Relaxed structures from a DFT study of Si on Ir's site at the 1/2⟨110⟩ edge dislocation in Ir (Fm-3m)

They can include metastable forms and reference structures, such as a clean host or a free molecule. Learned potentials proposed many of the starting structures, and made any amorphous part.

The defect in the dipole's cell (Ir743Si), relaxed in PBEsol with the first 502 atoms held:
744
Lattice="42.242 0 0 0.0701 26.5451 2.3458 0 0 9.383" pbc="T T T"
Ir 19.674 1.133 0.743
Ir 2.668 1.22 0.73
Ir 16.853 1.278 0.72
Ir 5.489 1.352 0.706
Ir 8.315 1.439 0.677
Ir 11.181 1.449 0.669
Ir 14.026 1.4 0.69
Ir 28.224 7.383 0.734
Ir 30.926 7.353 0.733
Ir 33.63 7.372 0.733
Ir 36.332 7.435 0.734
Ir 25.526 7.457 0.736
Ir 39.026 7.532 0.736
Ir 22.84 7.565 0.741
Ir 41.702 7.654 0.747
Ir 36.507 0.834 0.788
Ir 39.303 0.955 0.769
Ir 42.103 1.085 0.75
Ir 20.177 7.7 0.76
Ir 2.107 7.796 0.775
Ir 17.555 7.863 0.803
Ir 4.707 7.96 0.83
Ir 7.276 8.044 0.896
Ir 9.841 8.022 0.949
Ir 12.414 8.031 0.931
Ir 14.977 8.009 0.867
Ir 6.8 3.602 1.431
Ir 9.733 3.622 1.377
Ir 12.665 3.618 1.392
Ir 26.747 3.003 1.547
Ir 23.969 3.109 1.533
Ir 37.836 3.08 1.538
Ir 21.181 3.238 1.515
Ir 40.616 3.198 1.523
Ir 1.162 3.329 1.503
Ir 18.383 3.382 1.49
Ir 3.962 3.468 1.474
Ir 15.565 3.534 1.456
Ir 34.949 9.616 1.505
Ir 37.622 9.698 1.511
Ir 40.283 9.813 1.522
Ir 0.686 9.95 1.541
Ir 21.604 9.854 1.529
Ir 40.096 16.521 1.542
Ir 29.52 2.937 1.554
Ir 32.292 2.931 1.555
Ir 35.063 2.984 1.55
Ir 18.97 10.005 1.554
Ir 3.313 10.1 1.57
Ir 5.931 10.223 1.606
Ir 13.737 10.248 1.623
Ir 16.351 10.158 1.589
Ir 8.541 10.271 1.633
Ir 11.137 10.272 1.638
Ir 0.492 16.664 1.564
Ir 3.149 16.787 1.577
Ir 16.514 16.827 1.579
Ir 5.818 16.881 1.584
Ir 8.494 16.936 1.588
Ir 11.169 16.945 1.59
Ir 13.844 16.908 1.586
Ir 8.284 5.759 2.011
Ir 11.192 5.761 1.983
Ir 14.15 5.728 2.069
Ir 17.116 5.632 2.23
Ir 5.264 5.703 2.182
Ir 30.916 5.138 2.314
Ir 25.435 5.249 2.306
Ir 28.178 5.171 2.312
Ir 33.652 5.159 2.313
Ir 36.393 5.227 2.308
Ir 39.138 5.327 2.3
Ir 22.684 5.359 2.296
Ir 41.892 5.447 2.288
Ir 19.923 5.49 2.277
Ir 2.424 5.579 2.26
Ir 38.904 11.98 2.296
Ir 41.544 12.115 2.315
Ir 1.937 12.261 2.339
Ir 41.312 18.822 2.337
Ir 40.864 25.39 2.347
Ir 1.424 25.523 2.329
Ir 4.221 25.648 2.309
Ir 18.241 25.573 2.321
Ir 7.017 25.749 2.291
Ir 15.44 25.696 2.301
Ir 9.823 25.798 2.282
Ir 12.638 25.779 2.285
Ir 17.726 12.317 2.352
Ir 4.569 12.395 2.368
Ir 15.094 12.433 2.383
Ir 7.204 12.476 2.398
Ir 9.835 12.503 2.415
Ir 12.462 12.49 2.409
Ir 1.739 18.95 2.353
Ir 4.428 19.056 2.357
Ir 7.128 19.131 2.358
Ir 15.235 19.091 2.356
Ir 9.832 19.166 2.358
Ir 12.534 19.152 2.358
Ir 38.052 25.254 2.368
Ir 6.901 1.404 3.036
Ir 12.611 1.437 3.022
Ir 9.741 1.451 3.015
Ir 35.109 0.785 3.143
Ir 37.904 0.892 3.124
Ir 40.702 1.019 3.105
Ir 21.08 1.062 3.099
Ir 1.263 1.153 3.086
Ir 18.266 1.205 3.077
Ir 4.078 1.289 3.065
Ir 15.44 1.345 3.052
Ir 26.874 7.415 3.08
Ir 29.575 7.362 3.079
Ir 32.278 7.357 3.079
Ir 34.981 7.399 3.079
Ir 24.181 7.507 3.083
Ir 37.68 7.48 3.08
Ir 21.505 7.63 3.094
Ir 40.367 7.59 3.086
Ir 0.788 7.722 3.104
Ir 18.86 7.777 3.123
Ir 3.413 7.877 3.145
Ir 40.161 14.284 3.102
Ir 0.554 14.429 3.126
Ir 3.196 14.561 3.144
Ir 16.465 14.604 3.149
Ir 0.226 21.094 3.146
Ir 2.979 21.211 3.135
Ir 5.723 21.307 3.128
Ir 13.938 21.339 3.125
Ir 16.682 21.254 3.132
Ir 8.463 21.368 3.123
Ir 11.2 21.38 3.123
Ir 16.264 7.949 3.179
Ir 5.994 8.019 3.209
Ir 13.695 8.034 3.247
Ir 5.849 14.661 3.157
Ir 8.505 14.715 3.168
Ir 11.159 14.723 3.171
Ir 13.813 14.687 3.163
Ir 39.701 20.963 3.17
Ir 8.557 8.041 3.273
Ir 11.129 8.018 3.297
Ir 8.262 3.624 3.741
Ir 11.193 3.619 3.722
Ir 19.783 3.308 3.849
Ir 2.56 3.398 3.836
Ir 5.374 3.54 3.803
Ir 16.979 3.456 3.82
Ir 14.134 3.597 3.773
Ir 30.906 2.926 3.9
Ir 28.134 2.964 3.897
Ir 33.677 2.951 3.899
Ir 36.449 3.028 3.89
Ir 25.36 3.052 3.886
Ir 39.225 3.137 3.877
Ir 22.576 3.172 3.871
Ir 42.009 3.262 3.859
Ir 36.286 9.652 3.853
Ir 38.954 9.752 3.861
Ir 20.285 9.927 3.886
Ir 41.608 9.879 3.876
Ir 2.001 10.024 3.9
Ir 17.659 10.085 3.916
Ir 4.623 10.17 3.934
Ir 41.413 16.594 3.9
Ir 1.818 16.728 3.917
Ir 4.482 16.838 3.927
Ir 7.156 16.914 3.933
Ir 9.832 16.946 3.935
Ir 12.507 16.933 3.934
Ir 15.18 16.873 3.929
Ir 40.962 23.214 3.93
Ir 1.507 23.342 3.911
Ir 18.154 23.39 3.906
Ir 4.286 23.459 3.897
Ir 7.058 23.548 3.886
Ir 15.374 23.501 3.892
Ir 9.83 23.593 3.882
Ir 12.601 23.575 3.884
Ir 15.043 10.213 3.953
Ir 7.238 10.257 3.968
Ir 9.84 10.274 3.984
Ir 12.435 10.265 3.979
Ir 9.744 5.763 4.33
Ir 6.777 5.737 4.43
Ir 12.648 5.752 4.35
Ir 15.676 5.691 4.517
Ir 24.061 5.301 4.647
Ir 37.765 5.274 4.65
Ir 21.305 5.423 4.634
Ir 40.514 5.385 4.641
Ir 1.031 5.513 4.623
Ir 3.833 5.646 4.58
Ir 18.526 5.561 4.604
Ir 37.58 11.921 4.634
Ir 5.619 25.703 4.646
Ir 14.04 25.745 4.637
Ir 8.418 25.781 4.63
Ir 11.232 25.798 4.628
Ir 29.547 5.148 4.66
Ir 32.284 5.142 4.66
Ir 26.807 5.205 4.655
Ir 35.022 5.188 4.657
Ir 40.225 12.045 4.651
Ir 0.62 12.187 4.672
Ir 19.04 12.241 4.683
Ir 3.253 12.332 4.699
Ir 5.886 12.443 4.729
Ir 16.41 12.382 4.713
Ir 13.778 12.468 4.744
Ir 39.99 18.75 4.668
Ir 0.401 18.888 4.692
Ir 3.081 19.006 4.701
Ir 16.582 19.046 4.701
Ir 5.777 19.098 4.703
Ir 13.885 19.127 4.703
Ir 8.48 19.154 4.704
Ir 11.183 19.165 4.704
Ir 39.46 25.323 4.703
Ir 19.644 25.504 4.677
Ir 42.266 25.457 4.684
Ir 2.823 25.587 4.665
Ir 16.84 25.638 4.656
Ir 8.52 12.495 4.755
Ir 11.148 12.501 4.761
Ir 19.675 1.132 5.434
Ir 42.103 1.085 5.442
Ir 2.668 1.22 5.422
Ir 16.853 1.279 5.411
Ir 5.489 1.353 5.398
Ir 8.315 1.439 5.369
Ir 11.181 1.449 5.36
Ir 14.027 1.4 5.381
Ir 28.224 7.383 5.425
Ir 30.926 7.353 5.424
Ir 33.63 7.372 5.425
Ir 36.332 7.435 5.425
Ir 25.526 7.457 5.427
Ir 39.026 7.532 5.428
Ir 22.84 7.565 5.433
Ir 41.702 7.653 5.439
Ir 38.845 14.211 5.434
Ir 36.507 0.834 5.479
Ir 39.303 0.955 5.46
Ir 20.177 7.7 5.451
Ir 2.107 7.796 5.467
Ir 17.555 7.863 5.494
Ir 4.706 7.96 5.521
Ir 41.478 14.357 5.46
Ir 1.874 14.498 5.481
Ir 17.789 14.546 5.487
Ir 4.521 14.617 5.497
Ir 7.177 14.694 5.509
Ir 9.832 14.725 5.517
Ir 12.485 14.711 5.514
Ir 15.139 14.652 5.502
Ir 41.089 21.03 5.501
Ir 1.604 21.155 5.486
Ir 4.352 21.263 5.477
Ir 7.094 21.343 5.471
Ir 15.309 21.3 5.474
Ir 9.832 21.38 5.468
Ir 12.568 21.366 5.469
Ir 7.276 8.044 5.588
Ir 9.841 8.022 5.641
Ir 12.414 8.031 5.622
Ir 14.977 8.009 5.559
Ir 15.564 3.534 6.148
Ir 6.8 3.602 6.122
Ir 9.733 3.622 6.068
Ir 12.665 3.618 6.084
Ir 29.52 2.937 6.245
Ir 32.292 2.931 6.246
Ir 26.747 3.003 6.238
Ir 35.063 2.984 6.241
Ir 23.969 3.109 6.225
Ir 37.836 3.08 6.229
Ir 21.181 3.238 6.207
Ir 40.616 3.198 6.214
Ir 1.162 3.329 6.194
Ir 18.384 3.381 6.181
Ir 3.962 3.468 6.166
Ir 34.949 9.616 6.197
Ir 37.622 9.698 6.203
Ir 40.283 9.813 6.213
Ir 0.686 9.95 6.232
Ir 21.604 9.854 6.221
Ir 18.97 10.005 6.245
Ir 40.096 16.521 6.234
Ir 2.897 23.403 6.249
Ir 16.763 23.449 6.244
Ir 5.673 23.508 6.236
Ir 13.988 23.544 6.232
Ir 8.444 23.577 6.229
Ir 11.215 23.592 6.228
Ir 3.313 10.1 6.262
Ir 5.931 10.223 6.298
Ir 13.737 10.248 6.314
Ir 16.351 10.158 6.28
Ir 8.541 10.271 6.324
Ir 11.137 10.272 6.33
Ir 0.492 16.664 6.256
Ir 3.149 16.787 6.269
Ir 16.514 16.827 6.271
Ir 5.818 16.881 6.276
Ir 8.494 16.936 6.28
Ir 11.169 16.945 6.281
Ir 13.844 16.908 6.277
Ir 39.565 23.145 6.288
Ir 0.115 23.28 6.266
Ir 8.284 5.759 6.702
Ir 11.192 5.761 6.675
Ir 14.15 5.728 6.76
Ir 17.116 5.632 6.922
Ir 5.264 5.703 6.873
Ir 30.916 5.138 7.006
Ir 25.435 5.249 6.998
Ir 28.178 5.17 7.004
Ir 33.652 5.159 7.005
Ir 36.393 5.227 7
Ir 39.138 5.327 6.992
Ir 22.684 5.359 6.987
Ir 41.892 5.447 6.98
Ir 19.923 5.49 6.968
Ir 2.424 5.579 6.952
Ir 38.904 11.98 6.988
Ir 41.544 12.115 7.006
Ir 1.936 12.261 7.031
Ir 17.726 12.317 7.043
Ir 41.312 18.822 7.029
Ir 1.739 18.95 7.044
Ir 4.428 19.056 7.048
Ir 7.128 19.131 7.049
Ir 15.235 19.091 7.048
Ir 9.832 19.166 7.05
Ir 12.534 19.152 7.049
Ir 40.864 25.39 7.039
Ir 1.424 25.523 7.02
Ir 4.221 25.648 7.001
Ir 18.241 25.573 7.013
Ir 7.017 25.749 6.983
Ir 15.441 25.696 6.992
Ir 9.823 25.798 6.973
Ir 12.638 25.779 6.977
Ir 4.569 12.395 7.059
Ir 15.094 12.433 7.075
Ir 7.204 12.476 7.089
Ir 9.835 12.503 7.106
Ir 12.462 12.49 7.101
Ir 38.052 25.254 7.06
Ir 15.44 1.345 7.743
Ir 6.901 1.405 7.728
Ir 12.611 1.437 7.714
Ir 9.741 1.451 7.706
Ir 35.109 0.785 7.834
Ir 37.904 0.892 7.816
Ir 40.702 1.019 7.797
Ir 21.08 1.062 7.791
Ir 1.264 1.153 7.778
Ir 18.266 1.205 7.769
Ir 4.078 1.289 7.756
Ir 26.874 7.415 7.772
Ir 29.575 7.362 7.77
Ir 32.278 7.357 7.77
Ir 34.981 7.399 7.771
Ir 24.181 7.507 7.775
Ir 37.68 7.48 7.772
Ir 21.505 7.63 7.786
Ir 40.367 7.59 7.777
Ir 0.788 7.722 7.796
Ir 18.86 7.777 7.815
Ir 3.413 7.877 7.837
Ir 40.161 14.284 7.794
Ir 0.554 14.429 7.817
Ir 3.196 14.561 7.835
Ir 16.465 14.604 7.841
Ir 5.849 14.661 7.849
Ir 0.226 21.094 7.838
Ir 2.979 21.211 7.827
Ir 5.723 21.307 7.819
Ir 13.938 21.339 7.817
Ir 16.682 21.254 7.824
Ir 8.463 21.368 7.815
Ir 11.2 21.38 7.814
Ir 16.264 7.949 7.87
Ir 5.994 8.019 7.9
Ir 13.695 8.034 7.938
Ir 8.505 14.715 7.86
Ir 11.159 14.723 7.863
Ir 13.813 14.687 7.855
Ir 39.701 20.963 7.862
Ir 8.558 8.041 7.964
Ir 11.129 8.018 7.988
Ir 8.262 3.625 8.433
Ir 11.194 3.619 8.413
Ir 19.783 3.308 8.541
Ir 2.56 3.398 8.527
Ir 5.374 3.54 8.494
Ir 16.979 3.456 8.511
Ir 14.134 3.597 8.465
Ir 36.286 9.652 8.545
Ir 30.906 2.926 8.592
Ir 28.134 2.964 8.589
Ir 33.677 2.951 8.591
Ir 36.449 3.028 8.582
Ir 25.359 3.052 8.578
Ir 39.225 3.137 8.568
Ir 22.576 3.172 8.562
Ir 42.009 3.262 8.551
Ir 38.954 9.752 8.553
Ir 20.285 9.927 8.577
Ir 41.608 9.879 8.567
Ir 2.001 10.024 8.591
Ir 17.659 10.085 8.608
Ir 4.623 10.17 8.625
Ir 15.043 10.213 8.644
Ir 41.413 16.594 8.592
Ir 1.818 16.728 8.609
Ir 4.482 16.838 8.619
Ir 7.156 16.914 8.624
Ir 9.832 16.946 8.627
Ir 12.507 16.933 8.625
Ir 15.18 16.873 8.62
Ir 40.962 23.214 8.622
Ir 1.507 23.342 8.603
Ir 18.154 23.39 8.598
Ir 4.286 23.459 8.588
Ir 7.058 23.548 8.577
Ir 15.374 23.501 8.583
Ir 9.83 23.593 8.574
Ir 12.601 23.575 8.575
Ir 7.238 10.257 8.659
Ir 9.84 10.274 8.675
Ir 12.435 10.265 8.671
Ir 9.744 5.764 9.022
Ir 12.648 5.752 9.041
Ir 6.776 5.737 9.122
Ir 15.676 5.691 9.209
Ir 26.807 5.205 9.347
Ir 35.022 5.188 9.348
Ir 24.061 5.301 9.339
Ir 37.765 5.274 9.342
Ir 21.305 5.423 9.326
Ir 40.515 5.385 9.332
Ir 1.031 5.513 9.315
Ir 3.833 5.646 9.271
Ir 18.526 5.561 9.295
Ir 37.58 11.921 9.326
Ir 40.225 12.045 9.342
Ir 16.84 25.638 9.348
Ir 5.619 25.703 9.337
Ir 14.04 25.745 9.329
Ir 8.418 25.781 9.322
Ir 11.232 25.798 9.319
Ir 29.547 5.148 9.351
Ir 32.284 5.142 9.352
Ir 0.62 12.187 9.363
Ir 19.04 12.241 9.374
Ir 3.253 12.332 9.39
Ir 5.886 12.443 9.421
Ir 16.41 12.382 9.404
Ir 8.52 12.495 9.446
Ir 13.777 12.468 9.436
Ir 39.99 18.75 9.36
Ir 0.401 18.888 9.384
Ir 3.081 19.006 9.393
Ir 16.582 19.046 9.392
Ir 5.777 19.098 9.395
Ir 13.885 19.127 9.395
Ir 8.48 19.154 9.395
Ir 11.183 19.165 9.395
Ir 39.46 25.323 9.395
Ir 19.644 25.504 9.369
Ir 42.266 25.457 9.375
Ir 2.823 25.587 9.356
Ir 11.148 12.501 9.452
Ir 38.845 14.211 10.126
Ir 41.478 14.357 10.152
Ir 1.874 14.498 10.172
Ir 17.789 14.546 10.179
Ir 4.521 14.617 10.188
Ir 7.177 14.694 10.201
Ir 9.832 14.725 10.209
Ir 12.485 14.711 10.206
Ir 15.139 14.652 10.194
Ir 41.089 21.03 10.192
Ir 1.604 21.155 10.178
Ir 4.352 21.263 10.168
Ir 7.094 21.343 10.162
Ir 15.309 21.3 10.166
Ir 9.832 21.38 10.16
Ir 12.568 21.366 10.161
Ir 2.897 23.403 10.941
Ir 16.763 23.449 10.936
Ir 5.673 23.508 10.928
Ir 13.988 23.544 10.924
Ir 8.444 23.577 10.92
Ir 11.215 23.592 10.92
Ir 39.565 23.145 10.979
Ir 0.115 23.28 10.957
Ir 30.889 0.71 0.802
Ir 28.087 0.753 0.798
Ir 33.711 0.752 0.805
Ir 25.29 0.857 0.778
Ir 22.483 0.994 0.762
Ir 26.924 9.631 1.509
Ir 29.598 9.58 1.503
Ir 32.273 9.576 1.502
Ir 24.256 9.727 1.516
Ir 27.058 16.269 1.499
Ir 29.638 16.268 1.471
Ir 32.239 16.253 1.454
Ir 34.85 16.273 1.472
Ir 24.454 16.43 1.534
Ir 37.468 16.376 1.509
Ir 21.822 16.571 1.556
Ir 19.177 16.713 1.572
Si 28.435 18.523 2.087
Ir 30.9 18.519 2.128
Ir 33.506 18.476 2.16
Ir 36.074 18.519 2.235
Ir 28.288 11.822 2.275
Ir 30.941 11.793 2.267
Ir 33.596 11.813 2.272
Ir 25.634 11.895 2.291
Ir 36.252 11.874 2.282
Ir 22.989 12.017 2.305
Ir 20.356 12.165 2.325
Ir 25.978 18.581 2.298
Ir 23.278 18.724 2.328
Ir 38.672 18.673 2.299
Ir 20.626 18.869 2.348
Ir 21.046 25.436 2.34
Ir 17.938 18.993 2.355
Ir 26.697 25.143 2.379
Ir 29.509 25.052 2.4
Ir 32.41 25.082 2.421
Ir 35.232 25.135 2.39
Ir 23.857 25.295 2.36
Ir 29.632 14.022 3.032
Ir 32.256 14.026 3.025
Ir 34.89 14.057 3.045
Ir 29.489 0.724 3.147
Ir 32.294 0.715 3.147
Ir 26.688 0.8 3.132
Ir 23.891 0.919 3.115
Ir 27.005 14.069 3.058
Ir 37.527 14.147 3.074
Ir 24.373 14.181 3.086
Ir 21.745 14.334 3.114
Ir 19.11 14.48 3.134
Ir 19.431 21.138 3.142
Ir 36.875 20.834 3.228
Ir 24.973 20.863 3.208
Ir 22.192 21.008 3.159
Ir 27.889 20.624 3.262
Ir 31.018 20.777 3.447
Ir 33.912 20.766 3.38
Ir 30.936 9.571 3.848
Ir 33.611 9.59 3.849
Ir 28.35 16.265 3.827
Ir 30.934 16.256 3.804
Ir 33.54 16.259 3.804
Ir 36.157 16.314 3.835
Ir 28.261 9.6 3.851
Ir 25.589 9.674 3.858
Ir 22.928 9.787 3.868
Ir 25.746 16.331 3.855
Ir 38.779 16.447 3.871
Ir 23.132 16.496 3.885
Ir 20.499 16.643 3.91
Ir 17.847 16.773 3.922
Ir 23.737 23.115 3.947
Ir 20.938 23.26 3.923
Ir 29.407 22.829 4.004
Ir 26.575 22.94 3.975
Ir 35.341 22.944 3.988
Ir 38.165 23.075 3.955
Ir 32.48 22.902 4.054
Ir 29.612 18.552 4.399
Ir 32.217 18.488 4.485
Ir 34.798 18.481 4.546
Ir 26.96 11.847 4.628
Ir 29.616 11.8 4.614
Ir 32.269 11.797 4.612
Ir 34.925 11.837 4.622
Ir 24.31 11.951 4.642
Ir 24.542 18.632 4.648
Ir 37.376 18.587 4.616
Ir 21.672 12.091 4.66
Ir 27.078 18.43 4.664
Ir 21.927 18.797 4.691
Ir 19.266 18.933 4.699
Ir 30.944 25.038 4.747
Ir 28.112 25.086 4.745
Ir 25.282 25.207 4.709
Ir 36.645 25.19 4.724
Ir 22.452 25.364 4.695
Ir 33.829 25.1 4.757
Ir 28.318 14.026 5.395
Ir 30.945 14.018 5.37
Ir 33.574 14.031 5.378
Ir 25.687 14.113 5.42
Ir 36.21 14.092 5.404
Ir 23.057 14.256 5.448
Ir 30.897 0.719 5.496
Ir 33.706 0.748 5.492
Ir 28.087 0.755 5.488
Ir 25.288 0.859 5.471
Ir 22.486 0.991 5.451
Ir 20.427 14.407 5.47
Ir 23.579 20.933 5.518
Ir 38.298 20.896 5.534
Ir 20.806 21.076 5.495
Ir 18.056 21.2 5.483
Ir 26.487 20.798 5.628
Ir 35.398 20.794 5.654
Ir 29.488 20.751 5.777
Ir 32.433 20.757 5.777
Ir 32.244 16.249 6.145
Ir 26.924 9.63 6.201
Ir 29.598 9.58 6.195
Ir 32.273 9.576 6.193
Ir 24.256 9.727 6.208
Ir 27.052 16.274 6.197
Ir 29.655 16.251 6.156
Ir 34.852 16.273 6.164
Ir 24.436 16.408 6.221
Ir 37.47 16.373 6.199
Ir 21.816 16.57 6.248
Ir 19.175 16.711 6.263
Ir 25.143 23.031 6.299
Ir 36.76 23.005 6.316
Ir 22.338 23.19 6.279
Ir 19.545 23.328 6.26
Ir 28.009 22.892 6.357
Ir 30.952 22.885 6.376
Ir 33.904 22.905 6.374
Ir 30.953 18.513 6.796
Ir 28.391 18.469 6.89
Ir 33.524 18.475 6.851
Ir 36.09 18.518 6.928
Ir 28.288 11.823 6.963
Ir 30.944 11.791 6.957
Ir 33.597 11.811 6.962
Ir 25.635 11.895 6.981
Ir 36.253 11.873 6.974
Ir 22.99 12.018 6.997
Ir 20.357 12.167 7.018
Ir 25.832 18.55 6.965
Ir 23.244 18.721 7.022
Ir 38.678 18.671 6.991
Ir 20.602 18.868 7.037
Ir 17.928 18.993 7.047
Ir 21.046 25.436 7.031
Ir 26.69 25.147 7.067
Ir 29.53 25.064 7.101
Ir 32.389 25.067 7.1
Ir 35.235 25.136 7.085
Ir 23.867 25.289 7.05
Ir 29.636 14.021 7.725
Ir 32.261 14.021 7.716
Ir 34.893 14.054 7.736
Ir 29.487 0.726 7.839
Ir 32.305 0.728 7.844
Ir 26.689 0.802 7.826
Ir 23.888 0.924 7.807
Ir 27.001 14.065 7.758
Ir 37.528 14.146 7.765
Ir 24.371 14.182 7.78
Ir 21.743 14.334 7.806
Ir 19.11 14.48 7.826
Ir 19.434 21.14 7.837
Ir 36.88 20.834 7.92
Ir 24.967 20.864 7.884
Ir 22.187 21.01 7.854
Ir 28.062 20.769 8.124
Ir 30.965 20.76 8.118
Ir 33.884 20.769 8.089
Ir 28.261 9.603 8.541
Ir 30.937 9.572 8.539
Ir 33.61 9.594 8.542
Ir 25.588 9.674 8.55
Ir 30.954 16.241 8.498
Ir 28.361 16.255 8.513
Ir 33.549 16.254 8.499
Ir 36.161 16.313 8.526
Ir 22.929 9.79 8.56
Ir 25.746 16.34 8.554
Ir 38.781 16.446 8.563
Ir 23.135 16.497 8.587
Ir 20.501 16.644 8.603
Ir 17.848 16.773 8.614
Ir 23.739 23.119 8.637
Ir 38.166 23.076 8.646
Ir 20.94 23.261 8.615
Ir 26.567 22.944 8.66
Ir 29.517 22.901 8.746
Ir 32.421 22.902 8.732
Ir 35.347 22.941 8.683
Ir 29.68 18.512 9.152
Ir 32.238 18.487 9.164
Ir 34.807 18.481 9.236
Ir 26.962 11.844 9.321
Ir 29.615 11.799 9.305
Ir 32.266 11.804 9.306
Ir 34.924 11.839 9.314
Ir 24.314 11.961 9.336
Ir 27.148 18.478 9.287
Ir 24.577 18.646 9.349
Ir 37.38 18.588 9.307
Ir 21.674 12.093 9.353
Ir 21.937 18.798 9.373
Ir 19.272 18.934 9.39
Ir 28.1 25.089 9.427
Ir 33.819 25.095 9.438
Ir 25.28 25.214 9.405
Ir 36.644 25.19 9.416
Ir 22.451 25.366 9.386
Ir 30.965 25.073 9.458
Ir 28.322 14.043 10.083
Ir 30.949 14.012 10.063
Ir 33.575 14.034 10.071
Ir 25.687 14.112 10.11
Ir 36.21 14.094 10.096
Ir 23.06 14.262 10.141
Ir 20.429 14.409 10.162
Ir 26.347 20.797 10.243
Ir 23.577 20.938 10.218
Ir 38.3 20.897 10.227
Ir 20.809 21.076 10.189
Ir 18.053 21.199 10.174
Ir 35.402 20.797 10.341
Ir 29.61 20.771 10.488
Ir 32.415 20.758 10.462
Ir 27.982 22.859 11.029
Ir 25.149 23.047 11.006
Ir 36.762 23.007 11.008
Ir 22.339 23.192 10.972
Ir 19.544 23.326 10.952
Ir 31.01 22.919 11.114
Ir 33.892 22.907 11.051
